Relaxed structures: Fm-3m YP(100) on Fd-3m Si(100)

9 cells of YP(100) on 10 of Si(100), with [01-1] along [01-2]; the film is strained by +1.0% and +1.0% in the plane and +0.0% along its normal. The learned potential PET-MAD placed the film on the substrate, for up to three pairs of terminations. DFT then relaxed up to 6 Å on each side of the interface, with the rest of the substrate held and the rest of the film rigid, and the same atoms of each slab alone.

The strained slab of Fm-3m YP(100) alone (45 P and 45 Y atoms), relaxed in r2SCAN+rVV10:
90
Lattice="3.8403 11.5209 0 -11.5209 3.8403 0 0 0 25.6" pbc="T T F"
P -1.039 2.093 7.12
P -4.879 3.373 7.12
P -8.72 4.654 7.12
P 0.241 5.934 7.12
P -3.599 7.214 7.12
P -7.44 8.494 7.12
P 1.521 9.774 7.12
P -2.319 11.054 7.12
P -6.159 12.334 7.12
Y -2.32 4.654 7.24
Y -6.16 5.934 7.24
Y -10 7.214 7.24
Y -1.04 8.494 7.24
Y -4.88 9.774 7.24
Y -8.72 11.054 7.24
Y 0.24 12.334 7.24
Y -3.6 13.614 7.24
Y -7.44 14.894 7.24
Y -1.04 2.091 9.958
Y -4.881 3.371 9.958
Y -8.721 4.651 9.958
P -2.323 4.653 9.986
P -6.163 5.933 9.986
Y 0.24 5.931 9.958
P -10.004 7.213 9.986
Y -3.6 7.212 9.958
Y -7.441 8.492 9.958
P -1.043 8.493 9.986
P -4.883 9.773 9.986
Y 1.52 9.772 9.958
P -8.723 11.053 9.986
Y -2.32 11.052 9.958
Y -6.161 12.332 9.958
P 0.237 12.333 9.986
P -3.603 13.614 9.986
P -7.443 14.894 9.986
P -1.038 2.09 12.801
P -4.879 3.37 12.801
P -8.719 4.65 12.801
Y -2.319 4.65 12.801
Y -6.159 5.93 12.801
P 0.242 5.93 12.801
Y -9.999 7.21 12.801
P -3.599 7.21 12.801
P -7.439 8.49 12.801
Y -1.039 8.49 12.801
Y -4.879 9.77 12.801
P 1.522 9.77 12.801
Y -8.719 11.05 12.801
P -2.319 11.05 12.801
P -6.159 12.33 12.801
Y 0.242 12.33 12.801
Y -3.599 13.61 12.801
Y -7.439 14.89 12.801
Y -1.038 2.092 15.642
Y -4.878 3.372 15.642
Y -8.719 4.652 15.642
P -2.322 4.653 15.614
P -6.162 5.933 15.614
Y 0.242 5.932 15.642
P -10.002 7.213 15.614
Y -3.598 7.213 15.642
Y -7.438 8.493 15.642
P -1.042 8.493 15.614
P -4.882 9.773 15.614
Y 1.522 9.773 15.642
P -8.722 11.053 15.614
Y -2.318 11.053 15.642
Y -6.158 12.333 15.642
P 0.238 12.334 15.614
P -3.602 13.614 15.614
P -7.442 14.894 15.614
Y -2.318 4.654 18.36
Y -6.159 5.934 18.36
Y -9.999 7.214 18.36
Y -1.038 8.495 18.36
Y -4.878 9.775 18.36
Y -8.719 11.055 18.36
Y 0.242 12.335 18.36
Y -3.598 13.615 18.36
Y -7.439 14.895 18.36
P -1.037 2.094 18.48
P -4.878 3.374 18.48
P -8.718 4.654 18.48
P 0.243 5.934 18.48
P -3.598 7.214 18.48
P -7.438 8.494 18.48
P 1.523 9.774 18.48
P -2.318 11.054 18.48
P -6.158 12.334 18.48
